Relaxed surfaces of CrVO4 (C2/m)

Miller indices refer to the conventional cell with roughly a = 9.8 Å, b = 8.8 Å, c = 6.8 Å, beta = 107.6°. A slab's termination, or an adsorbate's site, needn't be the most stable one. Unless it was free, the lattice is the bulk crystal's, which may come from another functional.

A (001) slab (8 Cr, 32 O and 8 V atoms), relaxed in r2SCAN+U with the first 14 atoms held:
48
Lattice="6.6017 0 0 -0.6745 6.5671 0 0 0 27.9732" pbc="T T F"
O 4.462 0.216 6.15
O 6.17 2.111 6.15
O 2.293 2.121 6.488
Cr 4.234 2.139 6.467
O 4.05 4.072 6.486
V 0.804 2.32 7.273
V 3.702 5.532 7.273
O 0.482 3.817 7.998
O 2.179 5.702 7.996
O 4.541 1.86 8.264
Cr 0.324 5.666 8.369
O 0.838 1.075 8.601
O 4.944 5.622 8.601
V 4.452 1.94 9.923
O 0.28 5.706 10.313
O 2.954 1.385 10.41
O 4.855 3.486 10.411
Cr 1.066 1.185 10.552
Cr 4.858 5.385 10.551
O 1.081 3.08 10.738
O 2.974 5.174 10.737
O 5.655 0.853 10.83
V 1.491 4.613 11.237
O 1.033 0.896 12.515
O 5.142 5.446 12.515
Cr 5.677 0.833 12.913
O 1.41 4.685 12.915
O 3.743 0.833 13.084
O 5.476 2.756 13.085
V 2.256 0.959 13.806
V 5.202 4.224 13.805
O 1.997 2.412 14.563
O 3.731 4.336 14.564
O 6.038 0.509 14.764
Cr 1.805 4.328 14.768
O -0.159 4.27 15.098
O 1.659 6.287 15.098
V 5.965 0.573 16.472
O 1.784 4.347 16.78
O 4.451 0.025 16.958
O 6.358 2.134 16.96
Cr -0.286 4.054 16.98
Cr 1.863 6.435 16.98
O -0.091 6.037 17.209
O 2.526 1.645 17.521
O 4.547 3.882 17.518
V 2.945 3.298 17.831
O 2.529 3.674 19.315

A (001) slab with H added as an adsorbate (8 Cr, 1 H, 32 O and 8 V atoms, net moment 1 μB), relaxed in r2SCAN+U with the first 11 atoms held:
49
Lattice="6.6017 0 0 -0.6745 6.5671 0 0 0 27.9732" pbc="T T F"
O 2.492 3.706 6.15
V 2.929 3.314 7.625
O 2.518 1.656 7.916
O 4.538 3.893 7.912
O -0.106 6.053 8.244
Cr -0.296 4.065 8.459
Cr 1.853 6.445 8.46
O 4.443 0.039 8.556
O 6.343 2.144 8.557
O 1.774 4.358 8.685
V 5.963 0.576 9.04
O 1.641 6.308 10.348
O -0.179 4.29 10.352
O 6.052 0.495 10.741
Cr 1.786 4.348 10.694
O 1.972 2.427 10.906
O 3.715 4.35 10.893
V 2.232 0.97 11.655
V 5.186 4.241 11.652
O 3.723 0.845 12.371
O 5.463 2.773 12.374
Cr 5.659 0.845 12.568
O 1.413 4.72 12.552
O 1.015 0.912 12.958
O 5.115 5.453 12.956
V 1.471 4.635 14.233
O 5.637 0.866 14.639
O 1.048 3.101 14.717
O 2.947 5.183 14.777
Cr 1.048 1.204 14.918
Cr 4.841 5.398 14.926
O 2.933 1.398 15.023
O 4.843 3.497 15.073
O 0.263 5.728 15.153
V 4.429 1.947 15.527
O 0.848 1.106 16.887
O 4.939 5.635 16.865
Cr 0.3 5.695 17.107
O 4.503 1.819 17.197
O 0.433 3.83 17.415
O 2.09 5.785 17.645
V 0.826 2.38 18.175
V 3.685 5.55 18.198
O 2.337 2.344 18.924
Cr 4.287 2.309 18.99
O 4.28 4.183 19.087
O 6.215 2.11 19.335
O 4.339 0.355 19.54
H 5.056 0.236 20.175

A (001) slab with H added as an adsorbate (8 Cr, 1 H, 32 O and 8 V atoms, net moment 1 μB), relaxed in r2SCAN+U with the first 14 atoms held:
49
Lattice="6.6017 0 0 -0.6745 6.5671 0 0 0 27.9732" pbc="T T F"
O 4.462 0.216 6.15
O 6.17 2.111 6.15
O 2.293 2.121 6.488
Cr 4.234 2.139 6.467
O 4.05 4.072 6.486
V 0.804 2.32 7.273
V 3.702 5.532 7.273
O 0.482 3.817 7.998
O 2.179 5.702 7.996
O 4.541 1.86 8.264
Cr 0.324 5.666 8.369
O 0.838 1.075 8.601
O 4.944 5.622 8.601
V 4.452 1.94 9.923
O 0.284 5.706 10.316
O 2.956 1.382 10.412
O 4.861 3.483 10.411
Cr 1.065 1.184 10.552
Cr 4.861 5.383 10.551
O 1.077 3.08 10.728
O 2.977 5.175 10.72
O 5.655 0.852 10.828
V 1.499 4.608 11.232
O 1.019 0.91 12.526
O 5.137 5.45 12.518
Cr 5.658 0.838 12.9
O 1.44 4.67 12.909
O 3.73 0.825 13.062
O 5.455 2.755 13.075
V 2.254 0.966 13.803
V 5.202 4.222 13.807
O 2.014 2.408 14.593
O 3.747 4.352 14.604
O 5.954 0.535 14.773
Cr 1.819 4.328 14.776
O -0.149 4.275 15.072
O 1.636 6.294 15.085
V 5.891 0.597 16.467
O 1.789 4.391 16.777
O 4.362 0.148 17.007
O -0.217 2.14 16.974
Cr -0.305 4.092 16.986
Cr 1.795 6.406 16.985
O -0.163 6.068 17.181
H 1.307 1.809 17.642
O 2.276 1.649 17.705
O 4.617 3.904 17.688
V 2.956 3.487 18.017
O 2.348 4.034 19.383

A (001) slab with H added as an adsorbate (8 Cr, 1 H, 32 O and 8 V atoms, net moment 1 μB), relaxed in r2SCAN+U with the first 14 atoms held:
49
Lattice="6.6017 0 0 -0.6745 6.5671 0 0 0 27.9732" pbc="T T F"
O 4.462 0.216 6.15
O 6.17 2.111 6.15
O 2.293 2.121 6.488
Cr 4.234 2.139 6.467
O 4.05 4.072 6.486
V 0.804 2.32 7.273
V 3.702 5.532 7.273
O 0.482 3.817 7.998
O 2.179 5.702 7.996
O 4.541 1.86 8.264
Cr 0.324 5.666 8.369
O 0.838 1.075 8.601
O 4.944 5.622 8.601
V 4.452 1.94 9.923
O 0.281 5.703 10.317
O 2.96 1.372 10.407
O 4.852 3.488 10.412
Cr 1.069 1.183 10.552
Cr 4.86 5.39 10.553
O 1.088 3.079 10.668
O 2.976 5.185 10.749
O 5.658 0.858 10.832
V 1.493 4.594 11.218
O 1.029 0.942 12.523
O 5.153 5.473 12.53
Cr 5.674 0.863 12.907
O 1.396 4.583 12.894
O 3.76 0.85 13.064
O 5.466 2.786 13.055
V 2.274 0.977 13.807
V 5.201 4.238 13.798
O 3.731 4.36 14.563
O 2.016 2.394 14.682
Cr 1.805 4.318 14.744
O 5.973 0.633 14.808
O 1.603 6.265 14.983
O -0.168 4.263 15.104
V 5.935 0.675 16.5
O 1.777 4.368 16.787
O 4.407 0.261 17.024
Cr -0.279 4.131 16.98
O -0.135 2.208 17.102
Cr 1.822 6.518 17.058
O -0.172 6.085 17.208
O 4.55 3.907 17.57
O 2.304 1.789 17.894
H 1.314 1.905 17.858
V 2.927 3.551 17.941
O 2.514 4.165 19.343

A (001) slab with H added as an adsorbate (8 Cr, 1 H, 32 O and 8 V atoms, net moment 1 μB), relaxed in r2SCAN+U with the first 14 atoms held:
49
Lattice="6.6017 0 0 -0.6745 6.5671 0 0 0 27.9732" pbc="T T F"
O 4.462 0.216 6.15
O 6.17 2.111 6.15
O 2.293 2.121 6.488
Cr 4.234 2.139 6.467
O 4.05 4.072 6.486
V 0.804 2.32 7.273
V 3.702 5.532 7.273
O 0.482 3.817 7.998
O 2.179 5.702 7.996
O 4.541 1.86 8.264
Cr 0.324 5.666 8.369
O 0.838 1.075 8.601
O 4.944 5.622 8.601
V 4.452 1.94 9.923
O 0.28 5.701 10.313
O 2.957 1.373 10.405
O 4.854 3.485 10.417
Cr 1.067 1.181 10.55
Cr 4.857 5.387 10.556
O 1.082 3.078 10.738
O 2.971 5.18 10.73
O 5.658 0.857 10.825
V 1.492 4.611 11.233
O 1.035 0.881 12.514
O 5.123 5.46 12.527
Cr 5.68 0.855 12.918
O 1.416 4.691 12.913
O 3.743 0.891 13.06
O 5.52 2.788 13.087
V 2.263 0.965 13.796
V 5.221 4.242 13.821
O 1.95 2.412 14.546
O 3.746 4.303 14.584
O 5.974 0.554 14.776
Cr 1.817 4.326 14.754
O -0.144 4.3 15.123
O 1.723 6.285 15.083
V 6.059 0.729 16.49
O 1.834 4.34 16.783
Cr -0.214 4.12 17.019
Cr 1.902 6.391 16.972
O 2.752 1.673 17.212
O -0.171 2.235 17.188
O -0.004 6.083 17.232
O 3.862 6.416 17.242
H 4.177 5.51 17.516
O 4.581 4.005 17.595
V 2.994 3.257 17.781
O 2.492 3.428 19.276

A (001) slab with H added as an adsorbate (8 Cr, 1 H, 32 O and 8 V atoms, net moment 1 μB), relaxed in r2SCAN+U with the first 11 atoms held:
49
Lattice="6.6017 0 0 -0.6745 6.5671 0 0 0 27.9732" pbc="T T F"
O 2.492 3.706 6.15
V 2.929 3.314 7.625
O 2.518 1.656 7.916
O 4.538 3.893 7.912
O -0.106 6.053 8.244
Cr -0.296 4.065 8.459
Cr 1.853 6.445 8.46
O 4.443 0.039 8.556
O 6.343 2.144 8.557
O 1.774 4.358 8.685
V 5.963 0.576 9.04
O -0.178 4.279 10.352
O 1.634 6.302 10.351
O 6.057 0.503 10.743
Cr 1.79 4.344 10.698
O 2.003 2.424 10.869
O 3.722 4.367 10.898
V 2.241 0.978 11.644
V 5.192 4.252 11.656
O 3.733 0.839 12.357
O 5.446 2.787 12.395
Cr 5.667 0.863 12.563
O 1.404 4.65 12.557
O 1.021 0.968 12.947
O 5.124 5.475 12.953
V 1.5 4.635 14.247
O 5.665 0.879 14.654
O 2.996 5.228 14.725
O 1.078 3.12 14.834
Cr 1.084 1.2 14.914
Cr 4.891 5.41 14.902
O 2.974 1.426 14.96
O 0.291 5.738 15.036
O 4.882 3.513 15.147
V 4.447 1.946 15.519
O 0.977 1.093 16.916
O 4.948 5.649 16.924
O 4.467 1.713 17.192
Cr 0.355 5.635 17.286
O 2.278 5.273 17.446
O 0.259 3.754 17.854
V 3.747 5.382 18.166
V 0.831 2.204 18.305
H 5.449 3.874 18.621
Cr 4.258 1.893 19.013
O 4.495 3.861 18.952
O 2.349 2.175 19.093
O 4.263 0 19.338
O 6.191 1.708 19.347

A (001) slab with H added as an adsorbate (8 Cr, 1 H, 32 O and 8 V atoms, net moment 1 μB), relaxed in r2SCAN+U with the first 11 atoms held:
49
Lattice="6.6017 0 0 -0.6745 6.5671 0 0 0 27.9732" pbc="T T F"
O 2.492 3.706 6.15
V 2.929 3.314 7.625
O 2.518 1.656 7.916
O 4.538 3.893 7.912
O -0.106 6.053 8.244
Cr -0.296 4.065 8.459
Cr 1.853 6.445 8.46
O 4.443 0.039 8.556
O 6.343 2.144 8.557
O 1.774 4.358 8.685
V 5.963 0.576 9.04
O -0.183 4.294 10.348
O 1.642 6.307 10.351
O 6.05 0.493 10.741
Cr 1.78 4.344 10.695
O 1.962 2.423 10.907
O 3.709 4.344 10.892
V 5.182 4.241 11.649
V 2.227 0.968 11.659
O 3.717 0.851 12.378
O 5.467 2.771 12.36
Cr 5.655 0.845 12.568
O 1.389 4.699 12.553
O 1.012 0.902 12.964
O 5.1 5.456 12.953
V 1.45 4.616 14.235
O 5.626 0.859 14.644
O 1.047 3.081 14.733
O 2.921 5.186 14.766
Cr 1.037 1.182 14.929
Cr 4.815 5.389 14.914
O 4.814 3.494 14.982
O 2.922 1.37 15.072
O 0.233 5.702 15.156
V 4.423 1.961 15.511
O 0.809 1.067 16.89
O 4.896 5.574 16.881
Cr 0.271 5.66 17.108
O 4.561 1.94 17.176
O 0.425 3.8 17.464
O 2.046 5.747 17.622
V 0.829 2.328 18.19
V 3.642 5.563 18.19
O 2.357 2.247 18.906
Cr 4.313 2.077 19.025
O 4.232 4.115 19.29
O 4.402 0.255 19.379
O 6.242 2.061 19.367
H 4.759 4.446 20.027

A (001) slab with H added as an adsorbate (8 Cr, 1 H, 32 O and 8 V atoms, net moment 1 μB), relaxed in r2SCAN+U with the first 11 atoms held:
49
Lattice="6.6017 0 0 -0.6745 6.5671 0 0 0 27.9732" pbc="T T F"
O 2.492 3.706 6.15
V 2.929 3.314 7.625
O 2.518 1.656 7.916
O 4.538 3.893 7.912
O -0.106 6.053 8.244
Cr -0.296 4.065 8.459
Cr 1.853 6.445 8.46
O 4.443 0.039 8.556
O 6.343 2.144 8.557
O 1.774 4.358 8.685
V 5.963 0.576 9.04
O 1.64 6.307 10.35
O -0.176 4.287 10.353
O 6.051 0.497 10.744
Cr 1.791 4.345 10.696
O 1.988 2.423 10.886
O 3.722 4.354 10.884
V 2.232 0.973 11.65
V 5.187 4.244 11.653
O 3.718 0.844 12.376
O 5.452 2.774 12.376
Cr 5.652 0.847 12.567
O 1.427 4.685 12.551
O 1.008 0.946 12.951
O 5.102 5.459 12.955
V 1.489 4.632 14.24
O 5.644 0.855 14.658
O 1.052 3.103 14.78
O 2.975 5.186 14.784
Cr 1.054 1.188 14.898
Cr 4.883 5.383 14.926
O 2.942 1.4 15.039
O 0.285 5.73 15.042
O 4.864 3.479 15.061
V 4.439 1.94 15.528
O 0.841 1.113 16.923
O 4.992 5.559 16.923
O 4.514 1.849 17.209
Cr 0.339 5.741 17.295
H 1.795 4.051 17.404
O 2.292 5.748 17.536
O 0.868 3.783 17.594
V 0.894 2.144 18.343
V 3.796 5.504 18.254
Cr 4.269 2.053 19.027
O 3.972 3.978 18.991
O 2.323 1.88 19.166
O 4.615 0.184 19.395
O 6.178 2.193 19.363

A (001) slab with H added as an adsorbate (8 Cr, 1 H, 32 O and 8 V atoms, net moment 1 μB), relaxed in r2SCAN+U with the first 14 atoms held:
49
Lattice="6.6017 0 0 -0.6745 6.5671 0 0 0 27.9732" pbc="T T F"
O 4.462 0.216 6.15
O 6.17 2.111 6.15
O 2.293 2.121 6.488
Cr 4.234 2.139 6.467
O 4.05 4.072 6.486
V 0.804 2.32 7.273
V 3.702 5.532 7.273
O 0.482 3.817 7.998
O 2.179 5.702 7.996
O 4.541 1.86 8.264
Cr 0.324 5.666 8.369
O 0.838 1.075 8.601
O 4.944 5.622 8.601
V 4.452 1.94 9.923
O 0.28 5.702 10.317
O 2.96 1.372 10.41
O 4.852 3.488 10.411
Cr 1.069 1.182 10.552
Cr 4.858 5.389 10.552
O 1.088 3.08 10.69
O 2.973 5.184 10.748
O 5.658 0.857 10.828
V 1.492 4.598 11.231
O 1.034 0.924 12.519
O 5.141 5.467 12.523
Cr 5.676 0.858 12.908
O 1.403 4.606 12.909
O 3.752 0.848 13.08
O 5.471 2.781 13.06
V 2.265 0.961 13.814
V 5.19 4.236 13.796
O 3.721 4.345 14.564
O 2.006 2.388 14.66
O 6.022 0.604 14.778
Cr 1.796 4.317 14.762
O 1.623 6.258 15.023
O -0.177 4.282 15.097
V 5.947 0.667 16.478
O 1.736 4.325 16.827
Cr 2.488 0.068 17.019
O 4.418 0.19 16.953
O -0.214 2.216 17.031
Cr -0.299 4.116 16.964
O -0.152 6.096 17.219
O 4.477 3.946 17.509
O 2.565 1.828 17.866
V 2.905 3.457 17.904
O 2.512 4.019 19.553
H 2.093 3.382 20.141

A (001) slab with H added as an adsorbate (8 Cr, 1 H, 32 O and 8 V atoms, net moment 1 μB), relaxed in r2SCAN+U with the first 11 atoms held:
49
Lattice="6.6017 0 0 -0.6745 6.5671 0 0 0 27.9732" pbc="T T F"
O 2.492 3.706 6.15
V 2.929 3.314 7.625
O 2.518 1.656 7.916
O 4.538 3.893 7.912
O -0.106 6.053 8.244
Cr -0.296 4.065 8.459
Cr 1.853 6.445 8.46
O 4.443 0.039 8.556
O 6.343 2.144 8.557
O 1.774 4.358 8.685
V 5.963 0.576 9.04
O -0.176 4.289 10.353
O 1.64 6.307 10.351
O 6.052 0.496 10.742
Cr 1.79 4.346 10.698
O 1.984 2.425 10.889
O 3.722 4.345 10.882
V 5.187 4.242 11.648
V 2.234 0.974 11.652
O 3.723 0.853 12.374
O 5.457 2.777 12.38
Cr 5.659 0.853 12.563
O 1.432 4.688 12.556
O 5.101 5.461 12.948
O 1.013 0.939 12.951
V 1.487 4.627 14.246
O 5.647 0.857 14.65
O 1.056 3.094 14.766
O 2.973 5.193 14.793
Cr 1.062 1.186 14.918
Cr 4.875 5.389 14.897
O 2.953 1.402 15.041
O 0.274 5.723 15.043
O 4.855 3.486 15.101
V 4.448 1.933 15.537
O 0.877 1.094 16.914
O 4.958 5.601 16.897
O 4.533 1.766 17.223
Cr 0.368 5.68 17.274
O 0.607 3.784 17.599
O 2.275 5.754 17.669
V 3.807 5.522 18.204
V 0.864 2.28 18.259
Cr 4.262 2.165 19.003
O 4.112 4.058 18.962
O 2.356 2.074 19.075
O 6.18 2.068 19.382
O 4.54 0.229 19.57
H 5.423 0.311 19.968

A (001) slab with H added as an adsorbate (8 Cr, 1 H, 32 O and 8 V atoms, net moment 1 μB), relaxed in r2SCAN+U with the first 14 atoms held:
49
Lattice="6.6017 0 0 -0.6745 6.5671 0 0 0 27.9732" pbc="T T F"
O 4.462 0.216 6.15
O 6.17 2.111 6.15
O 2.293 2.121 6.488
Cr 4.234 2.139 6.467
O 4.05 4.072 6.486
V 0.804 2.32 7.273
V 3.702 5.532 7.273
O 0.482 3.817 7.998
O 2.179 5.702 7.996
O 4.541 1.86 8.264
Cr 0.324 5.666 8.369
O 0.838 1.075 8.601
O 4.944 5.622 8.601
V 4.452 1.94 9.923
O 0.279 5.704 10.316
O 2.957 1.379 10.41
O 4.851 3.488 10.411
Cr 1.069 1.183 10.552
Cr 4.857 5.388 10.551
O 1.087 3.079 10.697
O 2.974 5.177 10.746
O 5.658 0.855 10.829
V 1.491 4.6 11.23
O 1.035 0.921 12.518
O 5.142 5.462 12.521
Cr 5.677 0.852 12.908
O 1.404 4.616 12.909
O 3.753 0.845 13.082
O 5.467 2.775 13.069
V 2.265 0.963 13.812
V 5.191 4.234 13.798
O 3.724 4.345 14.572
O 2.01 2.394 14.65
O 6.029 0.582 14.773
Cr 1.797 4.321 14.761
O 1.619 6.264 15.028
O -0.174 4.285 15.095
V 5.948 0.651 16.472
O 1.74 4.335 16.825
O 4.418 0.166 16.942
Cr 2.494 0.033 17.019
O -0.225 2.208 17.006
Cr -0.306 4.11 16.967
O -0.148 6.09 17.222
O 4.489 3.927 17.571
O 2.567 1.797 17.824
V 2.898 3.434 17.897
O 2.454 3.957 19.545
H 2.015 3.305 20.101
